Relaxed structures from a DFT study of these cases:
- (cyclopentadienyl)tris(dimethylamido)hafnium adsorbed on a full inhibitor layer of iodoethane (bound by EtI → C2H4* + I* + ½ H2; 2.7 per nm²) on bare W(110)
- the reaction HfCp(NMe2)3 → C11H22HfN3* + H* (by C-H scission; HfCp(NMe2)3 = (cyclopentadienyl)tris(dimethylamido)hafnium) at a full inhibitor layer of iodoethane (bound by EtI → C2H4* + I* + ½ H2; 2.7 per nm²) on bare W(110)
- the reaction [I]* + HfCp(NMe2)3 → NMe2* + [I]Hf(C5H5)(NMe2)2 (HfCp(NMe2)3 = (cyclopentadienyl)tris(dimethylamido)hafnium) at a full inhibitor layer of iodoethane (bound by EtI → C2H4* + I* + ½ H2; 2.7 per nm²) on bare W(110)
- the reaction HfCp(NMe2)3 → Hf(C5H5)(NMe2)2* + NMe2* (HfCp(NMe2)3 = (cyclopentadienyl)tris(dimethylamido)hafnium) at a full inhibitor layer of iodoethane (bound by EtI → C2H4* + I* + ½ H2; 2.7 per nm²) on bare W(110)
- (cyclopentadienyl)tris(dimethylamido)hafnium adsorbed on a full inhibitor layer of iodoethane (bound by EtI → C2H4* + I* + ½ H2; 2.7 per nm²), less one molecule per cell, on bare W(110)
- the reaction HfCp(NMe2)3 → C11H22HfN3* + H* (by C-H scission; HfCp(NMe2)3 = (cyclopentadienyl)tris(dimethylamido)hafnium) at a full inhibitor layer of iodoethane (bound by EtI → C2H4* + I* + ½ H2; 2.7 per nm²), less one molecule per cell, on bare W(110)

They can include metastable forms and reference structures, such as a clean host or a free molecule. Learned potentials proposed many of the starting structures, and made any amorphous part.

A slab (C19H39HfI4N3W84), relaxed in r2SCAN+rVV10 with the first 42 atoms held:
150
Lattice="12.9382 0 0 -5.9863 11.47 0 0 0 30" pbc="T T F"
W 3.862 0.273 6
W 11.586 0.819 6
W 6.373 1.365 6
W 1.159 1.912 6
W 8.883 2.458 6
W 3.669 3.004 6
W -1.545 3.55 6
W 6.179 4.096 6
W 0.965 4.643 6
W 8.69 5.189 6
W 3.476 5.735 6
W -1.738 6.281 6
W 5.986 6.827 6
W 0.772 7.374 6
W 8.497 7.92 6
W 3.283 8.466 6
W -1.931 9.012 6
W 5.793 9.558 6
W 0.579 10.104 6
W -4.635 10.651 6
W 3.09 11.197 6
W 0 0 8.235
W 7.724 0.546 8.235
W 2.51 1.092 8.235
W 10.235 1.639 8.235
W 5.021 2.185 8.235
W -0.193 2.731 8.235
W 7.531 3.277 8.235
W 2.317 3.823 8.235
W 10.042 4.37 8.235
W 4.828 4.916 8.235
W -0.386 5.462 8.235
W 7.338 6.008 8.235
W 2.124 6.554 8.235
W -3.09 7.101 8.235
W 4.635 7.647 8.235
W -0.579 8.193 8.235
W 7.145 8.739 8.235
W 1.931 9.285 8.235
W -3.283 9.832 8.235
W 4.441 10.378 8.235
W -0.772 10.924 8.235
W 3.873 0.283 10.482
W 11.592 0.81 10.479
W 6.377 1.377 10.493
W 1.188 1.946 10.462
W 8.894 2.455 10.459
W 3.666 3.005 10.482
W -1.541 3.551 10.462
W 6.16 4.089 10.453
W 0.966 4.637 10.485
W 8.657 5.174 10.454
W 3.459 5.722 10.493
W -1.738 6.275 10.463
W 5.986 6.826 10.462
W 0.755 7.373 10.463
W 8.501 7.918 10.458
W 3.288 8.48 10.469
W -1.928 9.012 10.479
W 5.795 9.532 10.487
W 0.579 10.103 10.493
W -4.63 10.645 10.462
W 3.093 11.2 10.454
W 0.034 0.013 12.565
W 7.815 0.568 12.618
W 2.552 1.118 12.632
W 10.247 1.588 12.635
W 10.027 4.383 12.577
W 4.795 4.949 12.634
W -0.423 5.431 12.649
W 7.323 5.994 12.589
W 2.062 6.524 12.609
W -3.12 7.144 12.648
W 1.911 9.292 12.614
W -3.286 9.8 12.613
W 5.088 2.214 12.671
W -0.239 2.732 12.688
W 4.577 7.601 12.718
W -0.619 8.123 12.661
W 7.126 8.75 12.672
W -0.751 10.938 12.696
W 7.541 3.273 12.802
W 4.472 10.36 12.781
W 2.297 3.801 12.919
C -1.516 4.018 14.367
C 6.243 10.293 14.367
C 11.554 2.526 14.54
H 10.314 4.299 14.545
C 3.308 7.19 14.522
C 4.547 6.4 14.618
H 2.373 6.574 14.643
H 10.539 2.054 14.708
C 6.137 2.982 14.672
H 6.844 11.204 14.666
H 4.332 5.318 14.764
H 6.828 9.42 14.754
H 5.716 1.994 14.943
N 2.264 3.856 14.945
C 4.847 10.341 14.92
C 7.585 3.093 14.968
I 1.186 10.745 15.003
I -2.809 11.063 15.04
H 5.557 3.785 15.113
H -1.002 4.64 15.103
I 8.26 6.912 15.102
H 3.196 8.073 15.146
H 0.813 5.358 15.224
H 3.742 2.408 15.314
H 5.326 6.729 15.303
H -0.759 2.159 15.359
H 8.067 2.199 15.353
H 7.867 3.987 15.52
H 4.576 9.462 15.502
H 4.611 11.252 15.469
I -0.911 7.669 15.72
C 1.407 4.656 15.798
C 3.061 3.05 15.852
H 0.739 4.018 16.397
H 2.406 2.414 16.467
H 3.631 3.692 16.543
H 2.012 5.236 16.513
H 2.298 8.262 17.116
H -1.46 3.958 17.376
H -2.323 5.47 17.673
C 1.893 8.19 18.114
C -1.709 4.696 18.151
H -3.518 9.313 18.323
H -1.818 9.752 18.289
H 0.797 10.118 18.322
Hf -0.445 7.246 18.433
H 0.6 3.469 18.649
N -0.503 5.262 18.754
H 2.573 6.189 18.787
C 1.092 9.171 18.753
H 10.604 4.198 18.905
C -2.582 9.251 18.895
C 2.034 7.101 18.994
N -2.222 7.87 19.157
C 0.286 4.228 19.38
H 8.749 7.175 19.458
H 1.179 4.642 19.842
H -2.709 9.825 19.825
C -3.215 7.203 19.967
C 0.742 8.687 20.035
H -0.292 3.707 20.156
H -2.912 6.177 20.181
C 1.308 7.394 20.178
H 0.132 9.198 20.764
H -3.364 7.72 20.926
H 1.213 6.757 21.044

A slab (C8H16I4W84), relaxed in r2SCAN+rVV10 with the first 42 atoms held:
112
Lattice="12.9382 0 0 -5.9863 11.47 0 0 0 22.5" pbc="T T F"
W 3.862 0.273 6
W 11.586 0.819 6
W 6.373 1.365 6
W 1.159 1.912 6
W 8.883 2.458 6
W 3.669 3.004 6
W -1.545 3.55 6
W 6.179 4.096 6
W 0.965 4.643 6
W 8.69 5.189 6
W 3.476 5.735 6
W -1.738 6.281 6
W 5.986 6.827 6
W 0.772 7.374 6
W 8.497 7.92 6
W 3.283 8.466 6
W -1.931 9.012 6
W 5.793 9.558 6
W 0.579 10.104 6
W -4.635 10.651 6
W 3.09 11.197 6
W 0 0 8.235
W 7.724 0.546 8.235
W 2.51 1.092 8.235
W 10.235 1.639 8.235
W 5.021 2.185 8.235
W -0.193 2.731 8.235
W 7.531 3.277 8.235
W 2.317 3.823 8.235
W 10.042 4.37 8.235
W 4.828 4.916 8.235
W -0.386 5.462 8.235
W 7.338 6.008 8.235
W 2.124 6.554 8.235
W -3.09 7.101 8.235
W 4.635 7.647 8.235
W -0.579 8.193 8.235
W 7.145 8.739 8.235
W 1.931 9.285 8.235
W -3.283 9.832 8.235
W 4.441 10.378 8.235
W -0.772 10.924 8.235
W 1.168 1.923 10.436
W 3.866 0.283 10.479
W 11.593 0.809 10.475
W 6.371 1.378 10.502
W 8.89 2.458 10.462
W 3.664 3.002 10.472
W -1.536 3.559 10.477
W 6.162 4.09 10.455
W 0.958 4.636 10.478
W 8.666 5.173 10.466
W 3.471 5.745 10.478
W -1.727 6.277 10.483
W 5.99 6.823 10.471
W 0.757 7.369 10.467
W 8.508 7.916 10.465
W 3.29 8.479 10.467
W -1.931 9.024 10.472
W 5.796 9.529 10.486
W 0.578 10.103 10.484
W -4.628 10.645 10.466
W 3.087 11.202 10.456
W 0.027 -0.001 12.564
W 7.801 0.579 12.628
W 2.519 1.137 12.638
W 10.235 1.571 12.626
W 2.307 3.82 12.612
W 10.045 4.375 12.6
W 7.337 5.987 12.601
W 2.098 6.516 12.625
W -0.594 8.161 12.648
W 1.924 9.29 12.598
W -3.29 9.812 12.613
W 5.067 2.231 12.684
W -0.24 2.734 12.7
W 4.796 4.952 12.652
W -3.101 7.141 12.652
W 4.578 7.604 12.729
W 7.131 8.745 12.683
W -0.766 10.939 12.718
W 7.531 3.272 12.83
W -0.394 5.425 12.774
W 4.473 10.349 12.78
C -1.486 3.879 14.435
C 6.244 10.294 14.376
C 11.524 2.386 14.517
H 10.483 1.944 14.648
H 10.35 4.197 14.574
C 4.586 6.388 14.614
C 3.322 7.136 14.552
C 6.057 2.962 14.689
H 4.383 5.295 14.741
H 2.437 6.443 14.671
H 6.843 11.196 14.691
H 6.826 9.414 14.754
C 4.845 10.321 14.918
H 5.629 1.975 14.955
C 7.507 3.071 14.991
I 1.154 10.668 14.97
I -2.713 11.152 15.005
H 5.47 3.755 15.14
I 8.302 6.928 15.088
H -0.972 4.41 15.233
I -0.526 7.121 15.238
H 3.176 7.992 15.206
H -0.829 1.954 15.329
H 5.361 6.71 15.305
H 7.979 2.176 15.386
H 4.578 9.436 15.492
H 4.593 11.226 15.469
H 7.787 3.961 15.55

A slab (C19H39HfI4N3W84), relaxed in r2SCAN+rVV10 with the first 42 atoms held:
150
Lattice="12.9382 0 0 -5.9863 11.47 0 0 0 30" pbc="T T F"
W 3.862 0.273 6
W 11.586 0.819 6
W 6.373 1.365 6
W 1.159 1.912 6
W 8.883 2.458 6
W 3.669 3.004 6
W -1.545 3.55 6
W 6.179 4.096 6
W 0.965 4.643 6
W 8.69 5.189 6
W 3.476 5.735 6
W -1.738 6.281 6
W 5.986 6.827 6
W 0.772 7.374 6
W 8.497 7.92 6
W 3.283 8.466 6
W -1.931 9.012 6
W 5.793 9.558 6
W 0.579 10.104 6
W -4.635 10.651 6
W 3.09 11.197 6
W 0 0 8.235
W 7.724 0.546 8.235
W 2.51 1.092 8.235
W 10.235 1.639 8.235
W 5.021 2.185 8.235
W -0.193 2.731 8.235
W 7.531 3.277 8.235
W 2.317 3.823 8.235
W 10.042 4.37 8.235
W 4.828 4.916 8.235
W -0.386 5.462 8.235
W 7.338 6.008 8.235
W 2.124 6.554 8.235
W -3.09 7.101 8.235
W 4.635 7.647 8.235
W -0.579 8.193 8.235
W 7.145 8.739 8.235
W 1.931 9.285 8.235
W -3.283 9.832 8.235
W 4.441 10.378 8.235
W -0.772 10.924 8.235
W 5.997 6.826 10.446
W 3.86 0.252 10.474
W 11.584 0.816 10.484
W 6.387 1.373 10.473
W 1.173 1.914 10.464
W 8.881 2.463 10.454
W 3.667 3.007 10.476
W -1.555 3.556 10.453
W 6.171 4.096 10.46
W 0.964 4.64 10.477
W 8.684 5.177 10.472
W 3.48 5.743 10.467
W -1.727 6.311 10.497
W 0.774 7.383 10.472
W 8.5 7.927 10.468
W 3.285 8.49 10.484
W -1.931 9 10.478
W 5.785 9.546 10.474
W 0.561 10.08 10.482
W -4.629 10.649 10.466
W 3.074 11.201 10.476
W 0.001 0.05 12.622
W 7.671 0.535 12.641
W 10.205 1.689 12.628
W 4.977 2.165 12.599
W 10.003 4.344 12.644
W 4.841 4.908 12.632
W -0.306 5.48 12.614
W 7.327 6.035 12.591
W 2.175 6.541 12.613
W -3.053 7.072 12.646
W 7.154 8.696 12.632
W 1.976 9.265 12.636
W -0.805 10.869 12.601
W 2.484 1.024 12.655
W -0.221 2.712 12.695
W 2.35 3.843 12.714
W 4.666 7.691 12.727
W -3.274 9.834 12.675
W 4.48 10.474 12.746
W 7.464 3.3 12.759
W -0.541 8.168 12.95
C 6.496 4.788 14.334
C 2.988 7.842 14.318
C 0.44 4.033 14.389
C 10.373 0.337 14.574
H 5.396 4.898 14.624
H 2.434 6.901 14.626
C 5.653 11.079 14.569
H 12.547 0.263 14.681
H 10.463 1.453 14.702
H -0.1 4.977 14.665
H 7.004 5.706 14.738
H 2.382 8.724 14.684
H 1.474 4.186 14.774
C -0.239 2.821 14.896
C 7.061 3.522 14.881
C 4.37 7.788 14.881
I 3.423 2.175 15.041
N -0.484 8.186 14.965
I -4.611 9.105 15.146
I -2.887 5.583 15.182
H 5.763 10.24 15.249
H 0.805 6.549 15.336
H -1.769 9.833 15.324
H 3.617 11.459 15.256
H 6.335 2.875 15.361
H -1.187 3.017 15.388
H 4.693 8.678 15.413
I 6.944 0.094 15.498
H 0.401 2.143 15.457
H 7.96 3.638 15.481
H 4.586 6.887 15.456
C 0.266 7.325 15.865
C -1.293 9.01 15.852
H -2.063 8.389 16.33
H 0.98 7.919 16.457
H -0.419 6.838 16.573
H -0.665 9.423 16.651
H 2.976 9.158 16.874
H 10.58 3.325 17.311
H 8.443 4.228 17.542
H 4.937 10.867 17.488
H 10.963 1.677 17.813
C 3.073 9.698 17.803
H -1.136 11.409 17.829
Hf 7.953 0.506 18.099
N 8.955 2.26 18.113
C 10.375 2.558 18.068
C 4.113 10.596 18.132
H 7.128 3.316 18.289
C 8.203 3.496 18.322
C 4.904 0.415 18.81
H 4.159 1.222 18.823
C 2.189 9.621 18.905
H 10.731 2.952 19.032
H 1.283 9.034 18.954
N 6.232 0.944 19.059
H 8.456 3.951 19.292
C 3.871 11.083 19.439
H -1.38 11.148 19.57
C 2.683 10.476 19.92
H 10.468 0.323 19.975
C 6.3 1.628 20.337
H 5.638 2.505 20.355
H 7.315 1.979 20.541
H 2.227 10.644 20.885
H 5.999 0.968 21.164

A slab (C10H22I3NW84), relaxed in r2SCAN+rVV10 with the first 42 atoms held:
120
Lattice="12.9382 0 0 -5.9863 11.47 0 0 0 30" pbc="T T F"
W 3.862 0.273 6
W 11.586 0.819 6
W 6.373 1.365 6
W 1.159 1.912 6
W 8.883 2.458 6
W 3.669 3.004 6
W -1.545 3.55 6
W 6.179 4.096 6
W 0.965 4.643 6
W 8.69 5.189 6
W 3.476 5.735 6
W -1.738 6.281 6
W 5.986 6.827 6
W 0.772 7.374 6
W 8.497 7.92 6
W 3.283 8.466 6
W -1.931 9.012 6
W 5.793 9.558 6
W 0.579 10.104 6
W -4.635 10.651 6
W 3.09 11.197 6
W 0 0 8.235
W 7.724 0.546 8.235
W 2.51 1.092 8.235
W 10.235 1.639 8.235
W 5.021 2.185 8.235
W -0.193 2.731 8.235
W 7.531 3.277 8.235
W 2.317 3.823 8.235
W 10.042 4.37 8.235
W 4.828 4.916 8.235
W -0.386 5.462 8.235
W 7.338 6.008 8.235
W 2.124 6.554 8.235
W -3.09 7.101 8.235
W 4.635 7.647 8.235
W -0.579 8.193 8.235
W 7.145 8.739 8.235
W 1.931 9.285 8.235
W -3.283 9.832 8.235
W 4.441 10.378 8.235
W -0.772 10.924 8.235
W 8.89 2.472 10.441
W 3.863 0.262 10.466
W 11.588 0.815 10.486
W 6.392 1.367 10.476
W 1.17 1.914 10.465
W 3.669 3.007 10.475
W -1.553 3.56 10.455
W 6.171 4.094 10.464
W 0.964 4.639 10.483
W 8.682 5.182 10.478
W 3.483 5.742 10.47
W -1.73 6.307 10.494
W 5.994 6.824 10.456
W 0.781 7.376 10.457
W 8.494 7.926 10.472
W 3.29 8.487 10.486
W -1.933 8.999 10.476
W 5.785 9.543 10.484
W 0.562 10.077 10.477
W -4.63 10.653 10.468
W 3.074 11.197 10.471
W -0.011 0.054 12.636
W 7.7 0.526 12.591
W 2.48 1.038 12.649
W 10.204 1.684 12.62
W 4.99 2.15 12.628
W 10.006 4.346 12.64
W 4.844 4.897 12.64
W -0.313 5.505 12.639
W 7.324 6.03 12.608
W 2.159 6.555 12.611
W 7.148 8.692 12.646
W 1.982 9.286 12.647
W -3.28 9.853 12.633
W -0.782 10.917 12.619
W -0.222 2.72 12.701
W 2.35 3.845 12.706
W -3.063 7.074 12.661
W 7.475 3.288 12.755
W 4.651 7.684 12.754
W 4.47 10.467 12.751
W -0.548 8.181 12.851
C 6.51 4.736 14.349
C 2.934 7.829 14.333
C 0.488 4.03 14.383
C 10.31 0.346 14.576
H 5.41 4.834 14.641
H -1.423 10.498 14.636
C 5.591 11.065 14.59
H 12.479 0.255 14.709
H 10.445 1.457 14.694
H 1.537 4.157 14.748
H -0.004 4.998 14.68
H 2.316 6.929 14.655
H 2.376 8.759 14.671
H 7.014 5.657 14.754
N -0.437 8.617 14.816
C -0.204 2.831 14.904
C 7.106 3.478 14.894
C 4.307 7.753 14.91
I 3.454 2.115 15.058
I -4.42 9.124 15.129
I -2.793 5.582 15.16
H 9.522 0.032 15.258
C -0.715 9.944 15.312
H 5.695 10.236 15.284
H 6.4 2.803 15.369
H -1.14 3.04 15.415
H 0.435 2.143 15.452
H 7.995 3.63 15.502
H 4.505 6.839 15.466
H 4.626 8.63 15.465
H 0.202 10.535 15.451
H 0.324 6.811 15.576
C 0.038 7.801 15.919
H -1.265 9.92 16.263
H 0.899 8.268 16.419
H -0.757 7.688 16.668

A slab (C17H35HfI3N3W84), relaxed in r2SCAN+rVV10 with the first 42 atoms held:
143
Lattice="12.9382 0 0 -5.9863 11.47 0 0 0 27.5" pbc="T T F"
W 3.862 0.273 6
W 11.586 0.819 6
W 6.373 1.365 6
W 1.159 1.912 6
W 8.883 2.458 6
W 3.669 3.004 6
W -1.545 3.55 6
W 6.179 4.096 6
W 0.965 4.643 6
W 8.69 5.189 6
W 3.476 5.735 6
W -1.738 6.281 6
W 5.986 6.827 6
W 0.772 7.374 6
W 8.497 7.92 6
W 3.283 8.466 6
W -1.931 9.012 6
W 5.793 9.558 6
W 0.579 10.104 6
W -4.635 10.651 6
W 3.09 11.197 6
W 0 0 8.235
W 7.724 0.546 8.235
W 2.51 1.092 8.235
W 10.235 1.639 8.235
W 5.021 2.185 8.235
W -0.193 2.731 8.235
W 7.531 3.277 8.235
W 2.317 3.823 8.235
W 10.042 4.37 8.235
W 4.828 4.916 8.235
W -0.386 5.462 8.235
W 7.338 6.008 8.235
W 2.124 6.554 8.235
W -3.09 7.101 8.235
W 4.635 7.647 8.235
W -0.579 8.193 8.235
W 7.145 8.739 8.235
W 1.931 9.285 8.235
W -3.283 9.832 8.235
W 4.441 10.378 8.235
W -0.772 10.924 8.235
W 3.858 0.267 10.484
W 11.584 0.814 10.485
W 6.374 1.372 10.502
W 1.15 1.909 10.459
W 8.887 2.465 10.459
W 3.674 2.997 10.463
W -1.535 3.558 10.481
W 6.173 4.091 10.463
W 0.96 4.631 10.483
W 8.691 5.184 10.478
W 3.48 5.743 10.468
W -1.736 6.278 10.464
W 5.986 6.832 10.454
W 0.755 7.367 10.469
W 8.495 7.922 10.466
W 3.29 8.49 10.472
W -1.923 9.019 10.487
W 5.786 9.54 10.484
W 0.577 10.102 10.472
W -4.627 10.648 10.462
W 3.081 11.203 10.458
W 0.012 0.012 12.619
W 7.722 0.571 12.599
W 2.483 1.052 12.631
W 10.251 1.619 12.618
W 2.304 3.859 12.637
W 10.021 4.389 12.643
W 4.767 4.899 12.627
W 7.367 6 12.59
W 2.149 6.558 12.592
W -3.089 7.09 12.649
W -0.599 8.148 12.642
W 7.157 8.668 12.636
W 1.944 9.35 12.598
W 5.028 2.226 12.672
W -0.195 2.709 12.708
W 7.533 3.29 12.739
W 4.625 7.621 12.736
W -3.286 9.826 12.652
W -0.775 10.922 12.736
W -0.352 5.479 12.77
W 4.453 10.417 12.754
C 0.732 3.947 14.539
C 10.413 0.238 14.598
C 8.672 3.866 14.584
C 7.424 4.636 14.561
H 4.491 5.196 14.636
C 4.677 6.317 14.554
H 2.503 6.451 14.633
C 3.435 7.094 14.564
C 5.671 10.919 14.581
H 12.606 0.053 14.682
H 10.597 1.344 14.674
H 1.859 3.919 14.687
H 9.572 4.543 14.667
H 7.603 5.743 14.663
I 4.047 0.987 14.994
C 0.017 5.191 15.007
I 0.361 9.339 15.013
C -0.057 2.805 15.083
I -4.065 8.573 15.069
H 6.618 4.345 15.232
H 0.399 1.849 15.306
H 8.767 3.045 15.291
H 0.535 6.095 15.314
H 5.466 6.584 15.256
H 3.329 7.921 15.263
H 5.754 10.068 15.254
H 3.64 11.424 15.296
C -1.171 4.74 15.714
C -1.208 3.356 15.77
H -1.931 5.418 16.078
H 10.927 2.768 16.191
H 4.112 3.809 16.304
H 2.999 5.187 16.368
C 3.468 4.402 16.97
H 0.21 1.127 17.443
Hf 0.492 4.004 17.447
N 2.471 3.591 17.631
H 4.122 4.91 17.697
H 3.76 1.934 17.912
H -1.199 7.228 17.95
H 1.292 7.633 18.14
H 11.538 0.945 18.155
C -0.379 1.305 18.35
H -1.806 5.622 18.395
N 0.298 5.782 18.381
C 3.085 2.589 18.48
H 2.327 6.268 18.608
C -1.019 6.355 18.596
N -0.358 2.707 18.729
C 1.343 6.716 18.747
H 2.326 1.971 18.96
H 0.052 0.675 19.14
H 3.684 3.063 19.272
H -1.138 6.681 19.639
H 1.253 7.017 19.8
H 10.832 2.623 19.918
C -1.053 2.935 19.977
H -1.019 3.991 20.245
H -0.591 2.364 20.796

A slab (C17H35HfI3N3W84), relaxed in r2SCAN+rVV10 with the first 42 atoms held:
143
Lattice="12.9382 0 0 -5.9863 11.47 0 0 0 27.5" pbc="T T F"
W 3.862 0.273 6
W 11.586 0.819 6
W 6.373 1.365 6
W 1.159 1.912 6
W 8.883 2.458 6
W 3.669 3.004 6
W -1.545 3.55 6
W 6.179 4.096 6
W 0.965 4.643 6
W 8.69 5.189 6
W 3.476 5.735 6
W -1.738 6.281 6
W 5.986 6.827 6
W 0.772 7.374 6
W 8.497 7.92 6
W 3.283 8.466 6
W -1.931 9.012 6
W 5.793 9.558 6
W 0.579 10.104 6
W -4.635 10.651 6
W 3.09 11.197 6
W 0 0 8.235
W 7.724 0.546 8.235
W 2.51 1.092 8.235
W 10.235 1.639 8.235
W 5.021 2.185 8.235
W -0.193 2.731 8.235
W 7.531 3.277 8.235
W 2.317 3.823 8.235
W 10.042 4.37 8.235
W 4.828 4.916 8.235
W -0.386 5.462 8.235
W 7.338 6.008 8.235
W 2.124 6.554 8.235
W -3.09 7.101 8.235
W 4.635 7.647 8.235
W -0.579 8.193 8.235
W 7.145 8.739 8.235
W 1.931 9.285 8.235
W -3.283 9.832 8.235
W 4.441 10.378 8.235
W -0.772 10.924 8.235
W 3.858 0.267 10.483
W 11.584 0.814 10.484
W 6.374 1.372 10.503
W 1.151 1.91 10.459
W 8.887 2.465 10.459
W 3.674 2.998 10.462
W -1.535 3.557 10.479
W 6.173 4.09 10.464
W 0.958 4.633 10.482
W 8.691 5.184 10.477
W 3.48 5.743 10.469
W -1.735 6.279 10.465
W 5.986 6.831 10.455
W 0.755 7.368 10.468
W 8.494 7.921 10.467
W 3.291 8.489 10.472
W -1.924 9.019 10.486
W 5.786 9.54 10.483
W 0.577 10.102 10.47
W -4.627 10.648 10.461
W 3.082 11.203 10.458
W 0.014 0.012 12.619
W 7.723 0.571 12.599
W 2.483 1.054 12.63
W 10.252 1.619 12.618
W 2.303 3.864 12.634
W 10.02 4.388 12.641
W 4.766 4.898 12.63
W 7.366 5.998 12.592
W 2.146 6.561 12.593
W -0.601 8.15 12.641
W 7.155 8.667 12.635
W 1.944 9.351 12.597
W 5.027 2.227 12.673
W -0.194 2.707 12.704
W 7.533 3.289 12.742
W -3.09 7.089 12.651
W 4.624 7.617 12.736
W -3.286 9.828 12.651
W -0.774 10.921 12.732
W -0.358 5.478 12.763
W 4.454 10.417 12.754
C 0.727 3.964 14.52
C 10.414 0.243 14.595
C 8.689 3.869 14.58
C 7.436 4.631 14.564
H 4.45 5.19 14.646
C 4.66 6.307 14.556
H 2.497 6.444 14.65
C 3.422 7.092 14.555
C 5.67 10.921 14.58
H 12.606 0.054 14.683
H 10.601 1.35 14.672
H 1.864 3.988 14.667
H 9.588 4.552 14.661
H 7.608 5.74 14.665
I 4.051 0.968 14.991
C -0.025 5.175 15.034
I 0.374 9.346 15.011
C -0.014 2.796 15.077
I -4.072 8.566 15.064
H 6.635 4.336 15.239
H 0.439 6.137 15.237
H 3.322 7.926 15.246
H 0.486 1.861 15.286
H 8.796 3.052 15.291
H 5.451 6.571 15.256
H 5.751 10.072 15.256
H 3.64 11.431 15.293
C -1.15 3.3 15.819
C -1.177 4.681 15.772
H -1.934 5.324 16.197
H 11.048 2.682 16.308
H 4.567 4.416 16.587
H 3.527 3.051 17.001
H -0.362 1.016 17.072
Hf 0.746 4.163 17.24
H 3.822 6.686 17.241
C 3.807 4.064 17.298
N 2.648 4.931 17.344
H -0.151 6.96 17.366
H 1.163 0.305 17.626
C 3.011 6.244 17.835
H 2.163 6.932 17.797
C 0.365 1.019 17.883
N 0.896 2.345 18.121
H 4.296 3.998 18.285
C -0.528 6.654 18.348
H -1.616 6.824 18.343
N -0.202 5.273 18.64
H -0.139 0.633 18.78
H 3.358 6.199 18.88
H 2.628 1.661 19.138
H -0.09 7.339 19.089
C 1.774 2.337 19.285
H 2.17 3.337 19.487
C -0.74 4.861 19.918
H -1.834 4.969 19.947
H -0.5 3.816 20.117
H 1.236 2.003 20.183
H -0.332 5.47 20.737

A slab (C17H35HfI3N3W84), relaxed in r2SCAN+rVV10 with the first 42 atoms held:
143
Lattice="12.9382 0 0 -5.9863 11.47 0 0 0 27.5" pbc="T T F"
W 3.862 0.273 6
W 11.586 0.819 6
W 6.373 1.365 6
W 1.159 1.912 6
W 8.883 2.458 6
W 3.669 3.004 6
W -1.545 3.55 6
W 6.179 4.096 6
W 0.965 4.643 6
W 8.69 5.189 6
W 3.476 5.735 6
W -1.738 6.281 6
W 5.986 6.827 6
W 0.772 7.374 6
W 8.497 7.92 6
W 3.283 8.466 6
W -1.931 9.012 6
W 5.793 9.558 6
W 0.579 10.104 6
W -4.635 10.651 6
W 3.09 11.197 6
W 0 0 8.235
W 7.724 0.546 8.235
W 2.51 1.092 8.235
W 10.235 1.639 8.235
W 5.021 2.185 8.235
W -0.193 2.731 8.235
W 7.531 3.277 8.235
W 2.317 3.823 8.235
W 10.042 4.37 8.235
W 4.828 4.916 8.235
W -0.386 5.462 8.235
W 7.338 6.008 8.235
W 2.124 6.554 8.235
W -3.09 7.101 8.235
W 4.635 7.647 8.235
W -0.579 8.193 8.235
W 7.145 8.739 8.235
W 1.931 9.285 8.235
W -3.283 9.832 8.235
W 4.441 10.378 8.235
W -0.772 10.924 8.235
W 3.857 0.261 10.48
W 11.587 0.815 10.481
W 6.371 1.369 10.503
W 1.146 1.911 10.452
W 8.882 2.458 10.459
W 3.674 2.996 10.458
W -1.534 3.556 10.479
W 6.169 4.091 10.466
W 0.96 4.647 10.482
W 8.688 5.181 10.475
W 3.475 5.742 10.479
W -1.738 6.281 10.46
W 5.981 6.831 10.452
W 0.755 7.368 10.478
W 8.494 7.922 10.465
W 3.291 8.479 10.475
W -1.922 9.016 10.49
W 5.785 9.54 10.483
W 0.583 10.101 10.471
W -4.623 10.642 10.458
W 3.088 11.202 10.467
W 0.04 0.029 12.609
W 7.738 0.604 12.618
W 2.488 1.038 12.61
W 10.27 1.604 12.635
W 2.315 3.84 12.611
W 10.002 4.373 12.637
W 4.747 4.903 12.639
W 7.348 5.995 12.582
W -3.098 7.076 12.633
W -0.598 8.164 12.647
W 7.152 8.667 12.622
W 1.948 9.306 12.59
W 5.028 2.239 12.653
W -0.171 2.722 12.697
W 7.526 3.281 12.744
W 2.125 6.559 12.682
W 4.605 7.623 12.744
W -3.263 9.804 12.675
W -0.777 10.875 12.735
W -0.398 5.422 12.756
W 4.496 10.411 12.751
H 0.452 6.807 13.742
H 12.696 0.102 14.65
C 10.521 0.246 14.596
C 8.68 3.911 14.575
H 2.002 3.951 14.598
C -0.25 4.18 14.601
C 7.409 4.646 14.551
H 9.54 4.644 14.646
C 4.697 6.313 14.571
C 3.459 7.096 14.605
C 5.775 10.93 14.558
H 10.724 1.356 14.675
H 4.499 5.197 14.666
H 7.56 5.757 14.658
H 2.532 6.45 14.727
C 1.005 3.422 14.752
I 4.048 0.918 14.932
I 1.137 10.587 14.949
I -4.151 8.574 15.054
H 6.614 4.338 15.228
H 5.88 10.092 15.242
H 8.804 3.101 15.291
H 5.504 6.58 15.251
H 3.379 7.931 15.295
H 3.775 11.44 15.323
H -0.615 8.04 15.435
C -1.087 3.665 15.655
H -1.55 6.597 15.822
C 0.881 2.505 15.868
H 10.835 3.962 15.86
H 3.535 3.673 15.992
H 1.627 1.808 16.215
C -0.881 7.342 16.256
C -0.422 2.633 16.366
H 1.549 8.418 16.774
N 0.274 6.73 16.854
C 3.742 3.942 17.028
H 4.605 4.625 17.021
H -1.448 7.938 16.989
Hf 0.639 4.742 17.086
H -0.849 2.054 17.175
C 1.13 7.706 17.498
H 4.062 3.029 17.556
N 2.598 4.553 17.665
H 1.97 7.223 17.999
H 0.574 8.292 18.246
N -0.257 4.538 18.892
H -1.393 6.295 18.941
C 2.976 4.992 19
H 3.768 5.755 18.957
H 0.767 2.724 19.199
C -1.225 5.397 19.536
H 2.124 5.416 19.534
H 3.367 4.155 19.598
C 0.002 3.347 19.674
H -2.193 4.89 19.672
H -0.902 2.731 19.804
H -0.883 5.706 20.535
H 0.368 3.603 20.68
